Relaxed structures: R-3m CdCl2(0001) on F-43m ZnSe(111)A

4 cells of CdCl2(0001) on 4 of ZnSe(111)A, with [2-1-10] along [10-1]; the film is strained by +3.9% and +3.9% in the plane and −3.9% along its normal. The learned potential PET-MAD placed the film on the substrate, for up to three pairs of terminations. DFT then relaxed up to 6 Å on each side of the interface, with the rest of the substrate held and the rest of the film rigid, and the same atoms of each slab alone.

The interface (16 Cd, 32 Cl, 28 Se and 28 Zn atoms), relaxed in r2SCAN+rVV10:
104
Lattice="7.9828 0 0 -3.9914 6.9133 0 0 0 57.6" pbc="T T F"
Zn 5.972 1.14 7.299
Se -1.987 5.759 7.965
Se -0.062 2.266 8.064
Se 4.044 2.282 8.093
Se 2.007 5.814 8.098
Zn 1.977 3.442 8.83
Zn -1.993 3.614 9.014
Zn -3.844 6.835 9.015
Zn -0.131 6.833 9.018
Se 1.993 3.455 11.309
Se -1.996 3.461 11.439
Se -3.987 6.91 11.441
Se -0.004 6.912 11.444
Zn 1.996 1.152 12.213
Zn 5.987 1.152 12.213
Zn 0 4.609 12.213
Zn 3.991 4.609 12.213
Se 1.996 1.152 14.657
Se 5.987 1.152 14.657
Se 0 4.609 14.657
Se 3.991 4.609 14.657
Zn 0 2.304 15.472
Zn 3.991 2.304 15.472
Zn -1.996 5.761 15.472
Zn 1.996 5.761 15.472
Se 0 2.304 17.916
Se 3.991 2.304 17.916
Se -1.996 5.761 17.916
Se 1.996 5.761 17.916
Zn 0 0 18.731
Zn 3.991 0 18.731
Zn -1.996 3.457 18.731
Zn 1.996 3.457 18.731
Se 0 0 21.175
Se 3.991 0 21.175
Se -1.996 3.457 21.175
Se 1.996 3.457 21.175
Zn 1.996 1.152 21.99
Zn 5.987 1.152 21.99
Zn 0 4.609 21.99
Zn 3.991 4.609 21.99
Se 1.988 1.149 24.425
Se 5.989 1.147 24.425
Se -0.006 4.609 24.45
Se 3.987 4.612 24.425
Zn 3.991 2.301 25.205
Zn -0.002 2.29 25.287
Zn -2.012 5.766 25.289
Zn 2.004 5.764 25.287
Se -0.001 2.107 27.732
Se 3.991 2.299 27.688
Se -2.187 5.866 27.733
Se 2.161 5.853 27.732
Zn -1.861 3.539 27.855
Zn 1.863 3.527 27.855
Zn -0.009 6.747 27.855
Cl 3.986 0.001 30.843
Cl 1.998 3.446 30.843
Cl 5.976 3.447 30.843
Cl 3.986 6.908 30.864
Cd -0.005 2.281 32.186
Cd 3.986 2.298 32.216
Cd -2.017 5.764 32.187
Cd 2.006 5.764 32.186
Cl -0.006 4.603 33.514
Cl 1.997 1.151 33.553
Cl 5.974 1.151 33.552
Cl 3.985 4.594 33.553
Cl -0.006 2.298 36.403
Cl 3.986 2.298 36.403
Cl -2.002 5.755 36.403
Cl 1.99 5.755 36.403
Cd 1.99 1.146 37.765
Cd 5.981 1.146 37.765
Cd -0.006 4.602 37.765
Cd 3.985 4.602 37.765
Cl 1.99 3.45 39.127
Cl 5.981 3.45 39.127
Cl -0.006 6.906 39.127
Cl 3.985 6.906 39.127
Cl 1.99 1.146 41.968
Cl 5.981 1.146 41.968
Cl -0.006 4.602 41.968
Cl 3.986 4.602 41.968
Cd 1.99 3.45 43.331
Cd 5.981 3.45 43.331
Cd -0.006 6.907 43.331
Cd 3.985 6.907 43.331
Cl -0.006 2.297 44.693
Cl 3.985 2.297 44.693
Cl -2.002 5.754 44.693
Cl 1.99 5.754 44.693
Cl 1.988 3.448 47.599
Cl 5.979 3.448 47.599
Cl -0.008 6.905 47.599
Cl 3.984 6.905 47.599
Cd -0.007 2.297 48.957
Cd 3.984 2.297 48.957
Cd -2.003 5.753 48.957
Cd 1.988 5.753 48.957
Cl 1.989 1.142 50.323
Cl 5.98 1.142 50.323
Cl -0.007 4.599 50.323
Cl 3.984 4.599 50.323

The strained slab of R-3m CdCl2(0001) alone (16 Cd and 32 Cl atoms), relaxed in r2SCAN+rVV10:
48
Lattice="7.9828 0 0 -3.9914 6.9133 0 0 0 33.6" pbc="T T F"
Cl 1.992 3.445 7.026
Cl 5.983 3.445 7.026
Cl -0.004 6.902 7.026
Cl 3.987 6.902 7.026
Cd -0.002 2.294 8.392
Cd 3.989 2.294 8.392
Cd -1.998 5.751 8.392
Cd 1.994 5.751 8.392
Cl 1.993 1.142 9.749
Cl 5.984 1.142 9.749
Cl -0.003 4.599 9.749
Cl 3.988 4.599 9.749
Cl -0.002 2.293 12.655
Cl 3.99 2.293 12.655
Cl -1.997 5.749 12.655
Cl 1.994 5.749 12.655
Cd 1.994 1.14 14.017
Cd 5.985 1.14 14.017
Cd -0.002 4.597 14.017
Cd 3.99 4.597 14.017
Cl 1.994 3.444 15.379
Cl 5.985 3.444 15.379
Cl -0.002 6.901 15.379
Cl 3.99 6.901 15.379
Cl 1.994 1.14 18.22
Cl 5.986 1.14 18.22
Cl -0.002 4.597 18.22
Cl 3.99 4.597 18.22
Cd 1.994 3.445 19.582
Cd 5.985 3.445 19.582
Cd -0.002 6.902 19.582
Cd 3.99 6.902 19.582
Cl -0.002 2.292 20.944
Cl 3.99 2.292 20.944
Cl -1.997 5.749 20.944
Cl 1.994 5.749 20.944
Cl 1.992 3.443 23.851
Cl 5.984 3.443 23.851
Cl -0.004 6.9 23.851
Cl 3.988 6.9 23.851
Cd -0.003 2.291 25.209
Cd 3.988 2.291 25.209
Cd -1.999 5.748 25.209
Cd 1.993 5.748 25.209
Cl 1.993 1.137 26.575
Cl 5.984 1.137 26.575
Cl -0.003 4.593 26.575
Cl 3.989 4.593 26.575

The interface (16 Cd, 32 Cl, 28 Se and 28 Zn atoms), relaxed in r2SCAN+rVV10:
104
Lattice="7.9828 0 0 -3.9914 6.9133 0 0 0 57.6" pbc="T T F"
Se 3.997 2.266 6.632
Se -1.95 5.787 6.639
Se 1.966 5.786 6.634
Zn 4 0.006 7.612
Zn 2.423 3.704 7.661
Zn 5.571 3.703 7.662
Zn 3.998 6.431 7.66
Se 0.004 0.018 10.035
Se 1.983 3.449 10.034
Se -1.98 3.45 10.038
Se 3.994 0.002 10.062
Zn 2.017 1.144 10.858
Zn 5.972 1.144 10.857
Zn 0.002 4.631 10.858
Zn 3.991 4.611 10.867
Se 1.996 1.152 13.304
Se 5.987 1.152 13.304
Se 0 4.609 13.304
Se 3.991 4.609 13.304
Zn 0 2.304 14.119
Zn 3.991 2.304 14.119
Zn -1.996 5.761 14.119
Zn 1.996 5.761 14.119
Se 0 2.304 16.563
Se 3.991 2.304 16.563
Se -1.996 5.761 16.563
Se 1.996 5.761 16.563
Zn 0 0 17.378
Zn 3.991 0 17.378
Zn -1.996 3.457 17.378
Zn 1.996 3.457 17.378
Se 0 0 19.822
Se 3.991 0 19.822
Se -1.996 3.457 19.822
Se 1.996 3.457 19.822
Zn 1.996 1.152 20.637
Zn 5.987 1.152 20.637
Zn 0 4.609 20.637
Zn 3.991 4.609 20.637
Se 1.996 1.152 23.081
Se 5.987 1.152 23.081
Se 0 4.609 23.081
Se 3.991 4.609 23.081
Zn 3.993 2.297 23.808
Zn -1.989 5.763 23.81
Zn 1.991 5.764 23.801
Zn 0.001 2.302 24.166
Se 3.973 2.297 26.221
Se -2.012 5.755 26.224
Se 1.988 5.751 26.21
Zn -0.009 6.903 26.446
Se -0.019 2.3 26.845
Zn 2.201 3.577 27.37
Zn 5.742 3.579 27.375
Zn 3.976 6.646 27.373
Se 3.97 4.6 28.869
Cl -0.145 6.829 31.371
Cl 7.836 0.003 31.497
Cl 1.796 3.34 31.477
Cl 5.918 3.326 31.495
Cd 3.847 2.221 32.765
Cd -2.141 5.676 32.755
Cd 1.85 5.678 32.765
Cd -0.141 2.223 32.948
Cl 3.85 4.529 34.115
Cl 1.9 1.042 34.171
Cl 5.784 1.036 34.176
Cl -0.144 4.581 34.172
Cl -0.162 2.208 37.028
Cl 3.83 2.208 37.028
Cl -2.158 5.665 37.028
Cl 1.834 5.665 37.028
Cd 1.834 1.056 38.391
Cd 5.825 1.056 38.391
Cd -0.162 4.512 38.391
Cd 3.83 4.512 38.391
Cl 1.834 3.36 39.752
Cl 5.825 3.36 39.752
Cl -0.162 6.816 39.752
Cl 3.83 6.816 39.752
Cl 1.834 1.056 42.594
Cl 5.825 1.056 42.594
Cl -0.162 4.512 42.594
Cl 3.83 4.512 42.594
Cd 1.834 3.36 43.956
Cd 5.825 3.36 43.956
Cd -0.162 6.817 43.956
Cd 3.83 6.817 43.956
Cl -0.162 2.207 45.318
Cl 3.829 2.207 45.318
Cl -2.158 5.664 45.318
Cl 1.834 5.664 45.318
Cl 1.832 3.358 48.224
Cl 5.824 3.358 48.224
Cl -0.164 6.815 48.224
Cl 3.828 6.815 48.224
Cd -0.163 2.207 49.582
Cd 3.828 2.207 49.582
Cd -2.159 5.663 49.582
Cd 1.832 5.663 49.582
Cl 1.833 1.052 50.948
Cl 5.824 1.052 50.948
Cl -0.163 4.509 50.948
Cl 3.829 4.509 50.948
